Relaxed structures: P-62m Pd2Ge(10-10) on R-3m Pt3Te4(0001)

6 cells of Pd2Ge(10-10) on 10 of Pt3Te4(0001), with [0001] along [10-10]; the film is strained by −0.1% and −0.7% in the plane and +0.7% along its normal. The learned potential PET-MAD placed the film on the substrate, for up to three pairs of terminations. DFT then relaxed up to 6 Å on each side of the interface, with the rest of the substrate held and the rest of the film rigid, and the same atoms of each slab alone.

The interface (36 Ge, 72 Pd, 30 Pt and 40 Te atoms), relaxed in r2SCAN+rVV10:
178
Lattice="0 6.923 0 -19.9849 0 0 0 0 34.56" pbc="T T F"
Te -15.999 2.303 6.538
Te -12.002 2.303 6.538
Te -8.005 2.303 6.538
Te -4.008 2.303 6.538
Te -0.011 2.303 6.538
Te -17.998 5.765 6.538
Te -14.001 5.765 6.538
Te -10.004 5.765 6.538
Te -6.007 5.765 6.538
Te -2.01 5.765 6.538
Pt -17.998 1.148 7.942
Pt -14.001 1.148 7.942
Pt -10.004 1.148 7.942
Pt -6.007 1.148 7.942
Pt -2.01 1.148 7.942
Pt -15.999 4.609 7.942
Pt -12.002 4.609 7.942
Pt -8.005 4.609 7.942
Pt -4.008 4.609 7.942
Pt -0.011 4.609 7.942
Te -17.998 3.458 9.328
Te -14.001 3.458 9.328
Te -10.004 3.458 9.328
Te -6.007 3.458 9.328
Te -2.01 3.458 9.328
Te -15.999 6.92 9.328
Te -12.002 6.92 9.328
Te -8.005 6.92 9.328
Te -4.008 6.92 9.328
Te -0.011 6.92 9.328
Te -16.002 2.287 11.986
Te -12.002 2.313 12.001
Te -4.003 2.308 12.022
Te -0.013 2.321 12.038
Te -9.993 5.744 11.989
Te -18.005 5.758 12.002
Te -13.988 5.781 12.05
Te -6.02 5.785 12.033
Te -2.04 5.762 12.049
Te -8.019 2.299 12.077
Pt -18.011 1.123 13.228
Pt -10.041 1.124 13.24
Pt -15.995 4.598 13.213
Pt -11.999 4.591 13.241
Pt -1.996 1.148 13.251
Pt -13.983 1.168 13.253
Pt -5.998 1.161 13.268
Pt -7.986 4.606 13.273
Pt -4.045 4.597 13.263
Pt -0.02 4.63 13.258
Pt -15.99 6.913 14.647
Pt -8.017 0.053 14.683
Pt -17.973 3.442 14.653
Pt -9.994 3.432 14.679
Pt -14.009 3.511 14.724
Pt -2.021 3.482 14.684
Pt -12.026 6.887 14.726
Pt -3.968 6.921 14.68
Pt -0.022 0.016 14.776
Pt -6.032 3.447 14.813
Te -15.994 2.286 15.874
Te -12.029 2.299 15.91
Te -9.966 5.746 15.858
Te -17.95 5.76 15.892
Te -6.036 5.839 15.892
Te -3.956 2.298 15.951
Te -0.022 2.401 15.978
Te -2.025 5.759 16.01
Te -8.06 2.314 16.111
Te -14.067 5.83 16.105
Pd -0.233 0.445 17.841
Pd -13.55 3.768 17.855
Pd -6.897 4.183 17.909
Pd -6.976 0.389 17.96
Pd -13.528 0.78 17.981
Pd -0.3 4.12 18.009
Ge -17.765 0.46 18.397
Ge -4.523 0.634 18.425
Ge -11.087 0.736 18.445
Ge -4.446 4.033 18.417
Ge -17.812 4.219 18.41
Pd -16.091 2.347 18.494
Ge -11.137 3.905 18.451
Pd -9.442 5.744 18.496
Pd -9.065 2.312 18.646
Pd -2.638 5.811 18.576
Pd -2.442 2.244 18.661
Pd -15.581 5.722 18.668
Pd -19.055 2.258 19.823
Pd -12.405 5.738 19.827
Pd -5.827 2.313 19.887
Pd -12.48 2.307 20.038
Pd -5.758 5.739 19.954
Pd -19.164 5.784 19.975
Ge -1.117 0.573 20.194
Ge -14.43 3.982 20.204
Ge -7.77 4.072 20.229
Ge -14.423 0.536 20.26
Ge -7.781 0.524 20.274
Ge -1.126 3.969 20.291
Pd -16.846 0.526 20.647
Pd -10.194 0.583 20.702
Pd -3.552 0.567 20.686
Pd -10.185 3.996 20.695
Pd -3.54 4.013 20.675
Pd -16.866 4.055 20.665
Pd -12.873 0.514 22.195
Pd -19.544 0.615 22.168
Pd -6.21 0.564 22.189
Ge -17.718 2.284 22.185
Pd -15.124 2.29 22.15
Pd -8.458 2.291 22.218
Ge -4.448 2.294 22.222
Pd -1.823 2.292 22.222
Pd -19.523 3.978 22.181
Pd -6.217 4.024 22.187
Pd -12.892 4.078 22.18
Ge -11.077 5.747 22.202
Ge -4.424 5.75 22.226
Ge -17.788 5.762 22.236
Pd -15.151 5.757 22.224
Pd -8.469 5.752 22.193
Pd -1.789 5.754 22.17
Ge -11.124 2.298 22.256
Pd -16.857 0.561 23.765
Pd -10.196 0.561 23.765
Pd -3.534 0.561 23.765
Pd -16.857 4.023 23.765
Pd -10.196 4.023 23.765
Pd -3.534 4.023 23.765
Ge -14.403 0.563 24.137
Ge -7.741 0.563 24.137
Ge -1.079 0.563 24.137
Ge -14.403 4.025 24.137
Ge -7.741 4.025 24.137
Ge -1.079 4.025 24.137
Pd -19.08 2.288 24.462
Pd -12.418 2.288 24.462
Pd -5.756 2.288 24.462
Pd -19.08 5.75 24.462
Pd -12.418 5.75 24.462
Pd -5.756 5.75 24.462
Pd -15.65 2.291 25.688
Pd -8.988 2.291 25.688
Pd -2.326 2.291 25.688
Pd -15.65 5.752 25.688
Pd -8.988 5.752 25.688
Pd -2.326 5.752 25.688
Ge -17.683 0.563 26.078
Ge -11.021 0.563 26.078
Ge -4.36 0.563 26.078
Ge -17.683 4.025 26.078
Ge -11.021 4.025 26.078
Ge -4.36 4.025 26.078
Pd -13.512 0.56 26.459
Pd -6.85 0.56 26.459
Pd -0.189 0.56 26.459
Pd -13.512 4.022 26.459
Pd -6.85 4.022 26.459
Pd -0.189 4.022 26.459
Pd -18.351 2.293 27.707
Pd -11.69 2.293 27.707
Pd -5.028 2.293 27.707
Pd -18.351 5.754 27.707
Pd -11.69 5.754 27.707
Pd -5.028 5.754 27.707
Pd -16.036 0.561 27.956
Pd -9.374 0.561 27.956
Pd -2.712 0.561 27.956
Ge -14.276 2.292 28.046
Ge -7.614 2.292 28.046
Ge -0.953 2.292 28.046
Pd -16.036 4.023 27.956
Pd -9.374 4.023 27.956
Pd -2.712 4.023 27.956
Ge -14.276 5.753 28.046
Ge -7.614 5.753 28.046
Ge -0.953 5.753 28.046

The strained slab of P-62m Pd2Ge(10-10) alone (36 Ge and 72 Pd atoms), relaxed in r2SCAN+rVV10:
108
Lattice="0 6.923 0 -19.9849 0 0 0 0 23.04" pbc="T T F"
Pd -13.518 0.792 6.531
Pd -6.857 0.792 6.531
Pd -0.195 0.792 6.531
Pd -13.518 3.832 6.531
Pd -6.857 3.832 6.532
Pd -0.195 3.832 6.532
Ge -17.74 0.468 6.877
Ge -11.079 0.469 6.877
Ge -4.418 0.469 6.877
Ge -17.74 4.156 6.877
Ge -11.079 4.155 6.877
Ge -4.418 4.155 6.877
Pd -15.885 2.312 7.226
Pd -9.223 2.312 7.225
Pd -2.561 2.312 7.226
Pd -15.67 5.773 7.151
Pd -9.009 5.773 7.151
Pd -2.347 5.773 7.152
Pd -18.801 2.312 8.378
Pd -12.142 2.312 8.38
Pd -5.48 2.312 8.379
Pd -19.131 5.773 8.438
Pd -12.469 5.773 8.437
Pd -5.807 5.773 8.438
Ge -14.406 0.595 8.721
Ge -7.745 0.595 8.721
Ge -1.084 0.595 8.721
Ge -14.406 4.03 8.722
Ge -7.745 4.03 8.722
Ge -1.084 4.029 8.722
Pd -16.827 0.46 9.192
Pd -10.166 0.461 9.192
Pd -3.505 0.46 9.192
Pd -16.827 4.164 9.192
Pd -10.166 4.163 9.192
Pd -3.505 4.163 9.192
Pd -15.149 2.312 10.639
Pd -8.488 2.312 10.639
Pd -1.826 2.312 10.639
Pd -19.538 0.647 10.663
Pd -12.876 0.646 10.664
Pd -6.215 0.646 10.664
Ge -17.689 2.312 10.66
Ge -11.029 2.312 10.66
Ge -4.367 2.312 10.66
Pd -19.538 3.976 10.664
Pd -12.876 3.977 10.664
Pd -6.215 3.977 10.664
Ge -17.824 5.773 10.744
Ge -11.161 5.773 10.743
Ge -4.5 5.773 10.744
Pd -15.079 5.774 10.767
Pd -8.418 5.774 10.766
Pd -1.756 5.774 10.767
Pd -16.863 0.582 12.25
Pd -10.201 0.582 12.25
Pd -3.54 0.582 12.25
Pd -16.863 4.043 12.25
Pd -10.201 4.043 12.25
Pd -3.54 4.043 12.25
Ge -14.409 0.583 12.623
Ge -7.747 0.583 12.623
Ge -1.085 0.583 12.623
Ge -14.409 4.045 12.623
Ge -7.747 4.045 12.623
Ge -1.085 4.045 12.623
Pd -19.085 2.308 12.948
Pd -12.424 2.308 12.948
Pd -5.762 2.308 12.948
Pd -19.085 5.77 12.948
Pd -12.424 5.77 12.948
Pd -5.762 5.77 12.948
Pd -15.655 2.311 14.174
Pd -8.994 2.311 14.174
Pd -2.332 2.311 14.174
Pd -15.655 5.772 14.174
Pd -8.994 5.772 14.174
Pd -2.332 5.772 14.174
Ge -17.689 0.583 14.564
Ge -11.027 0.583 14.564
Ge -4.366 0.583 14.564
Ge -17.689 4.045 14.564
Ge -11.027 4.045 14.564
Ge -4.366 4.045 14.564
Pd -13.517 0.581 14.945
Pd -6.856 0.581 14.945
Pd -0.194 0.581 14.945
Pd -13.517 4.042 14.945
Pd -6.856 4.042 14.945
Pd -0.194 4.042 14.945
Pd -18.357 2.313 16.192
Pd -11.695 2.313 16.192
Pd -5.034 2.313 16.192
Pd -18.357 5.774 16.192
Pd -11.695 5.774 16.192
Pd -5.034 5.774 16.192
Pd -16.041 0.581 16.442
Pd -9.38 0.581 16.442
Pd -2.718 0.581 16.442
Pd -16.041 4.043 16.442
Pd -9.38 4.043 16.442
Pd -2.718 4.043 16.442
Ge -14.281 2.312 16.531
Ge -7.62 2.312 16.531
Ge -0.958 2.312 16.531
Ge -14.281 5.773 16.531
Ge -7.62 5.773 16.531
Ge -0.958 5.773 16.531

The interface (36 Ge, 72 Pd, 30 Pt and 40 Te atoms), relaxed in r2SCAN+rVV10:
178
Lattice="0 6.923 0 -19.9849 0 0 0 0 35.84" pbc="T T F"
Te -15.999 2.303 7.106
Te -12.002 2.303 7.106
Te -8.005 2.303 7.106
Te -4.008 2.303 7.106
Te -0.011 2.303 7.106
Te -17.998 5.765 7.106
Te -14.001 5.765 7.106
Te -10.004 5.765 7.106
Te -6.007 5.765 7.106
Te -2.01 5.765 7.106
Pt -17.998 1.148 8.51
Pt -14.001 1.148 8.51
Pt -10.004 1.148 8.51
Pt -6.007 1.148 8.51
Pt -2.01 1.148 8.51
Pt -15.999 4.609 8.51
Pt -12.002 4.609 8.51
Pt -8.005 4.609 8.51
Pt -4.008 4.609 8.51
Pt -0.011 4.609 8.51
Te -17.998 3.458 9.896
Te -14.001 3.458 9.896
Te -10.004 3.458 9.896
Te -6.007 3.458 9.896
Te -2.01 3.458 9.896
Te -15.999 6.92 9.896
Te -12.002 6.92 9.896
Te -8.005 6.92 9.896
Te -4.008 6.92 9.896
Te -0.011 6.92 9.896
Te -8.019 2.271 12.538
Te -16.017 2.239 12.632
Te -19.976 2.306 12.577
Te -12.01 2.291 12.609
Te -3.965 2.262 12.619
Te -17.956 5.721 12.64
Te -10.017 5.707 12.609
Te -1.996 5.73 12.577
Te -13.996 5.761 12.581
Te -6.004 5.758 12.552
Pt -13.991 1.13 13.845
Pt -10.011 1.111 13.782
Pt -6.02 1.144 13.794
Pt -1.945 1.103 13.819
Pt -15.951 4.557 13.826
Pt -12.035 4.584 13.848
Pt -7.979 4.566 13.782
Pt -4.019 4.591 13.781
Pt -0.004 4.611 13.841
Pt -18.035 1.102 13.852
Pt -4.01 0.024 15.195
Pt -2.038 3.439 15.233
Pt -17.98 3.462 15.241
Pt -10.003 3.464 15.219
Pt -8.017 6.862 15.229
Pt -5.97 3.462 15.325
Pt -16.015 6.913 15.261
Pt -11.97 6.921 15.3
Pt -13.979 3.387 15.373
Pt -19.975 6.88 15.444
Te -8.013 2.265 16.363
Te -0.016 2.377 16.424
Te -14.014 5.768 16.417
Te -16.071 2.232 16.545
Te -10.007 5.7 16.522
Te -2.113 5.695 16.463
Te -5.975 5.833 16.458
Te -3.971 2.247 16.563
Te -11.857 2.272 16.613
Te -17.872 5.687 16.619
Pd -5.927 3.38 18.473
Pd -19.323 6.842 18.636
Pd -12.689 6.765 18.597
Pd -19.514 3.22 18.869
Pd -12.837 3.326 18.861
Pd -6.215 6.697 18.91
Pd -3.703 1.423 19.123
Ge -1.271 1.44 19.15
Ge -14.501 1.497 19.097
Ge -7.909 1.639 19.074
Pd -10.32 4.903 19.101
Ge -7.878 4.851 19.127
Ge -14.618 5.061 19.108
Ge -1.15 5.087 19.087
Pd -16.951 1.693 19.154
Pd -10.403 1.736 19.161
Pd -17.064 4.976 19.174
Pd -3.626 5.234 19.162
Ge -4.362 3.332 20.6
Ge -11.039 6.756 20.642
Ge -17.765 6.806 20.74
Pd -1.88 3.328 20.799
Pd -8.511 6.748 20.793
Pd -15.283 6.793 20.848
Pd -6.239 1.74 20.915
Ge -17.857 3.286 20.851
Pd -15.187 3.281 20.895
Ge -11.226 3.327 20.901
Pd -8.67 3.283 20.929
Ge -4.581 6.754 20.905
Pd -12.895 1.444 21.003
Pd -19.613 1.48 21.029
Pd -6.263 4.85 21.009
Pd -19.56 5.12 20.988
Pd -12.923 5.165 20.963
Pd -1.976 6.74 20.99
Pd -10.291 1.489 22.393
Pd -16.939 1.584 22.409
Pd -3.645 1.652 22.365
Pd -16.938 5.033 22.379
Pd -3.647 4.959 22.406
Pd -10.285 5.115 22.389
Ge -7.838 1.595 22.82
Ge -1.191 5.028 22.844
Ge -14.506 5.062 22.837
Ge -14.506 1.551 22.851
Ge -1.218 1.576 22.863
Ge -7.862 5.016 22.855
Pd -19.091 3.308 23.192
Pd -12.427 3.315 23.175
Pd -5.79 6.779 23.155
Pd -5.752 3.283 23.264
Pd -19.036 6.761 23.251
Pd -12.416 6.751 23.257
Pd -15.776 3.302 24.357
Pd -9.114 3.302 24.357
Pd -2.453 3.302 24.357
Pd -15.776 6.763 24.357
Pd -9.114 6.763 24.357
Pd -2.453 6.763 24.357
Ge -17.851 1.575 24.729
Ge -11.19 1.575 24.729
Ge -4.528 1.575 24.729
Ge -17.851 5.036 24.729
Ge -11.19 5.036 24.729
Ge -4.528 5.036 24.729
Pd -13.615 1.573 25.138
Pd -6.954 1.573 25.138
Pd -0.292 1.573 25.138
Pd -13.615 5.034 25.138
Pd -6.954 5.034 25.138
Pd -0.292 5.034 25.138
Pd -16.256 1.571 26.572
Pd -9.595 1.571 26.572
Pd -2.933 1.571 26.572
Pd -16.256 5.032 26.572
Pd -9.595 5.032 26.572
Pd -2.933 5.032 26.572
Pd -18.571 3.302 26.721
Ge -14.475 3.303 26.743
Pd -11.909 3.302 26.721
Ge -7.813 3.303 26.743
Pd -5.247 3.302 26.721
Ge -1.152 3.303 26.743
Pd -18.571 6.763 26.721
Ge -14.475 6.764 26.743
Pd -11.909 6.763 26.721
Ge -7.813 6.764 26.743
Pd -5.247 6.763 26.721
Ge -1.152 6.764 26.743
Pd -13.667 1.573 28.297
Pd -7.006 1.573 28.297
Pd -0.344 1.573 28.297
Pd -13.667 5.034 28.297
Pd -7.006 5.034 28.297
Pd -0.344 5.034 28.297
Ge -17.864 1.571 28.553
Ge -11.203 1.571 28.553
Ge -4.541 1.571 28.553
Ge -17.864 5.033 28.553
Ge -11.203 5.033 28.553
Ge -4.541 5.033 28.553
Pd -16.107 3.301 28.749
Pd -9.445 3.301 28.749
Pd -2.783 3.301 28.749
Pd -16.107 6.762 28.749
Pd -9.445 6.762 28.749
Pd -2.783 6.762 28.749

The strained slab of P-62m Pd2Ge(10-10) alone (36 Ge and 72 Pd atoms), relaxed in r2SCAN+rVV10:
108
Lattice="0 6.923 0 -19.9849 0 0 0 0 23.04" pbc="T T F"
Pd -19.521 3.288 6.64
Pd -12.792 3.289 6.631
Pd -6.077 3.288 6.567
Pd -19.4 6.75 6.585
Pd -12.836 6.75 6.596
Pd -6.195 6.75 6.651
Ge -1.238 1.475 6.775
Ge -14.569 1.587 6.773
Ge -7.897 1.638 6.778
Ge -7.897 4.938 6.778
Ge -14.569 4.99 6.772
Ge -1.238 5.102 6.775
Pd -3.686 1.453 7.037
Pd -17.014 1.603 7.043
Pd -10.344 1.657 7.04
Pd -10.344 4.92 7.04
Pd -17.015 4.975 7.042
Pd -3.685 5.124 7.039
Ge -4.46 3.288 8.498
Pd -1.911 3.287 8.483
Pd -8.572 6.75 8.487
Ge -11.146 6.75 8.483
Ge -17.858 3.289 8.606
Pd -15.239 3.29 8.636
Ge -17.802 6.749 8.56
Pd -15.246 6.749 8.557
Ge -11.183 3.289 8.665
Pd -8.598 3.289 8.72
Ge -4.544 6.751 8.653
Pd -1.935 6.751 8.713
Pd -19.612 1.53 8.78
Pd -12.945 1.537 8.779
Pd -6.287 1.601 8.778
Pd -19.614 5.047 8.78
Pd -12.945 5.04 8.779
Pd -6.285 4.976 8.778
Pd -10.282 1.487 10.172
Pd -16.939 1.551 10.175
Pd -3.62 1.612 10.173
Pd -16.939 5.026 10.175
Pd -3.62 4.965 10.172
Pd -10.282 5.091 10.173
Ge -7.864 1.544 10.611
Ge -14.522 1.552 10.61
Ge -1.202 1.573 10.611
Ge -14.522 5.028 10.609
Ge -7.863 5.035 10.61
Ge -1.203 5.007 10.612
Pd -19.087 3.289 10.975
Pd -12.398 3.289 10.985
Pd -5.756 3.289 11.002
Pd -19.061 6.751 10.997
Pd -12.439 6.75 10.989
Pd -5.754 6.75 10.974
Pd -15.775 3.288 12.127
Pd -9.113 3.288 12.127
Pd -2.452 3.288 12.127
Pd -15.775 6.75 12.127
Pd -9.113 6.75 12.127
Pd -2.452 6.75 12.127
Ge -17.85 1.561 12.5
Ge -11.188 1.561 12.5
Ge -4.527 1.561 12.5
Ge -17.85 5.022 12.5
Ge -11.188 5.022 12.5
Ge -4.527 5.022 12.5
Pd -13.614 1.558 12.908
Pd -6.952 1.558 12.908
Pd -0.291 1.558 12.908
Pd -13.614 5.02 12.908
Pd -6.952 5.02 12.908
Pd -0.291 5.02 12.908
Pd -16.255 1.557 14.342
Pd -9.593 1.557 14.342
Pd -2.932 1.557 14.342
Pd -16.255 5.019 14.342
Pd -9.593 5.019 14.342
Pd -2.932 5.019 14.342
Pd -18.569 3.288 14.491
Ge -14.474 3.289 14.513
Pd -11.908 3.288 14.491
Ge -7.812 3.289 14.513
Pd -5.246 3.288 14.491
Ge -1.15 3.289 14.513
Pd -18.569 6.749 14.491
Pd -11.908 6.749 14.491
Pd -5.246 6.749 14.491
Ge -14.474 6.75 14.513
Ge -7.812 6.75 14.513
Ge -1.15 6.75 14.513
Pd -13.666 1.559 16.067
Pd -7.004 1.559 16.067
Pd -0.343 1.559 16.067
Pd -13.666 5.02 16.067
Pd -7.004 5.02 16.067
Pd -0.343 5.02 16.067
Ge -17.863 1.557 16.324
Ge -11.202 1.557 16.324
Ge -4.54 1.557 16.324
Ge -17.863 5.019 16.324
Ge -11.202 5.019 16.324
Ge -4.54 5.019 16.324
Pd -16.105 3.287 16.519
Pd -9.444 3.287 16.519
Pd -2.782 3.287 16.519
Pd -16.105 6.748 16.519
Pd -9.444 6.748 16.519
Pd -2.782 6.748 16.519

The interface (36 Ge, 72 Pd, 30 Pt and 40 Te atoms), relaxed in r2SCAN+rVV10:
178
Lattice="0 6.923 0 -19.9849 0 0 0 0 34.56" pbc="T T F"
Te -15.986 2.305 6.576
Te -11.989 2.305 6.576
Te -7.992 2.305 6.576
Te -3.995 2.305 6.576
Te 0.002 2.305 6.576
Te -17.985 5.767 6.576
Te -13.988 5.767 6.576
Te -9.991 5.767 6.576
Te -5.994 5.767 6.576
Te -1.997 5.767 6.576
Pt -17.984 1.151 7.78
Pt -13.987 1.151 7.78
Pt -9.99 1.151 7.78
Pt -5.993 1.151 7.78
Pt -1.996 1.151 7.78
Pt -19.983 4.613 7.78
Pt -15.986 4.613 7.78
Pt -11.989 4.613 7.78
Pt -7.992 4.613 7.78
Pt -3.995 4.613 7.78
Pt -17.983 3.46 9.252
Pt -13.986 3.46 9.252
Pt -9.989 3.46 9.252
Pt -5.992 3.46 9.252
Pt -1.995 3.46 9.252
Pt -19.981 6.922 9.252
Pt -15.984 6.922 9.252
Pt -11.987 6.922 9.252
Pt -7.99 6.922 9.252
Pt -3.993 6.922 9.252
Te -19.98 2.308 10.482
Te -15.983 2.308 10.482
Te -11.986 2.308 10.482
Te -7.989 2.308 10.482
Te -3.992 2.308 10.482
Te -17.982 5.77 10.482
Te -13.985 5.77 10.482
Te -9.988 5.77 10.482
Te -5.991 5.77 10.482
Te -1.994 5.77 10.482
Te -17.98 1.137 13.104
Te -13.94 1.119 13.069
Te -10.009 1.078 13.086
Te -5.963 1.06 13.067
Te -2.011 1.112 13.105
Te -11.964 4.549 13.073
Te -19.966 4.564 13.095
Te -16.012 4.559 13.08
Te -7.98 4.57 13.072
Te -3.989 4.574 13.11
Pt -13.979 3.423 14.432
Pt -6.001 3.424 14.437
Pt -15.955 6.896 14.439
Pt -0.007 6.895 14.448
Pt -17.992 3.443 14.539
Pt -9.983 3.399 14.461
Pt -1.969 3.432 14.485
Pt -11.985 6.883 14.502
Pt -7.981 6.871 14.451
Pt -4.001 6.879 14.521
Te -7.953 2.249 15.798
Te -4.052 2.309 15.849
Te -13.984 5.716 15.838
Te -15.922 2.279 15.855
Te -9.977 5.697 15.855
Te -1.92 5.727 15.892
Te -18.015 5.857 15.901
Te 0 2.255 15.988
Te -12.04 2.404 16.036
Te -6.03 5.776 16.056
Pd -11.751 0.32 17.785
Pd -18.477 3.989 17.835
Pd -5.151 0.768 17.919
Pd -5.125 3.838 17.907
Pd -18.465 0.616 17.964
Pd -11.797 4.265 17.971
Ge -9.333 0.436 18.39
Ge -2.698 0.606 18.41
Ge -16.02 0.738 18.404
Pd -7.662 2.332 18.416
Ge -16 3.937 18.36
Ge -2.715 4.015 18.417
Ge -9.349 4.21 18.425
Pd -14.305 5.815 18.422
Pd -0.832 2.313 18.509
Pd -0.778 5.729 18.51
Pd -13.818 2.259 18.629
Pd -7.258 5.75 18.579
Pd -10.585 2.285 19.789
Pd -17.242 5.739 19.84
Pd -3.972 5.787 19.845
Pd -17.324 2.35 19.921
Pd -3.967 2.295 19.984
Pd -10.666 5.794 20.001
Ge -12.594 0.558 20.149
Ge -5.945 0.59 20.239
Ge -5.948 4.018 20.221
Ge -19.276 4.102 20.178
Ge -19.284 0.543 20.251
Ge -12.599 3.989 20.26
Pd -15.017 0.588 20.639
Pd -8.355 0.572 20.63
Pd -1.706 0.572 20.645
Pd -15.014 4.029 20.607
Pd -1.704 4.04 20.648
Pd -8.363 4.051 20.655
Pd -17.693 0.558 22.146
Pd -11.062 0.636 22.142
Pd -19.954 2.31 22.148
Pd -17.717 4.068 22.144
Pd -13.284 5.765 22.148
Pd -4.378 0.551 22.171
Ge -15.942 2.32 22.19
Pd -13.321 2.322 22.213
Ge -9.241 2.302 22.171
Pd -6.63 2.311 22.175
Ge -2.607 2.311 22.202
Pd -11.029 3.994 22.163
Pd -4.38 4.071 22.156
Pd -19.972 5.777 22.207
Ge -15.903 5.764 22.166
Ge -9.288 5.784 22.21
Pd -6.648 5.776 22.181
Ge -2.598 5.771 22.186
Pd -15.024 0.581 23.733
Pd -8.362 0.581 23.733
Pd -1.701 0.581 23.733
Pd -15.024 4.043 23.733
Pd -8.362 4.043 23.733
Pd -1.701 4.043 23.733
Ge -19.231 0.583 24.106
Ge -12.569 0.583 24.106
Ge -5.908 0.583 24.106
Ge -19.231 4.045 24.106
Ge -12.569 4.045 24.106
Ge -5.908 4.045 24.106
Pd -17.246 2.308 24.43
Pd -10.585 2.308 24.43
Pd -3.923 2.308 24.43
Pd -17.246 5.77 24.43
Pd -10.585 5.77 24.43
Pd -3.923 5.77 24.43
Pd -13.816 2.31 25.656
Pd -7.155 2.31 25.656
Pd -0.493 2.31 25.656
Pd -13.816 5.772 25.656
Pd -7.155 5.772 25.656
Pd -0.493 5.772 25.656
Ge -15.85 0.583 26.046
Ge -9.188 0.583 26.046
Ge -2.526 0.583 26.046
Ge -15.85 4.045 26.046
Ge -9.188 4.045 26.046
Ge -2.526 4.045 26.046
Pd -18.34 0.58 26.427
Pd -11.678 0.58 26.427
Pd -5.017 0.58 26.427
Pd -18.34 4.042 26.427
Pd -11.678 4.042 26.427
Pd -5.017 4.042 26.427
Pd -16.518 2.313 27.675
Pd -9.856 2.313 27.675
Pd -3.194 2.313 27.675
Pd -16.518 5.774 27.675
Pd -9.856 5.774 27.675
Pd -3.194 5.774 27.675
Pd -14.202 0.581 27.924
Pd -7.541 0.581 27.924
Pd -0.879 0.581 27.924
Pd -14.202 4.043 27.924
Pd -7.541 4.043 27.924
Pd -0.879 4.043 27.924
Ge -19.104 2.312 28.014
Ge -12.442 2.312 28.014
Ge -5.781 2.312 28.014
Ge -19.104 5.773 28.014
Ge -12.442 5.773 28.014
Ge -5.781 5.773 28.014
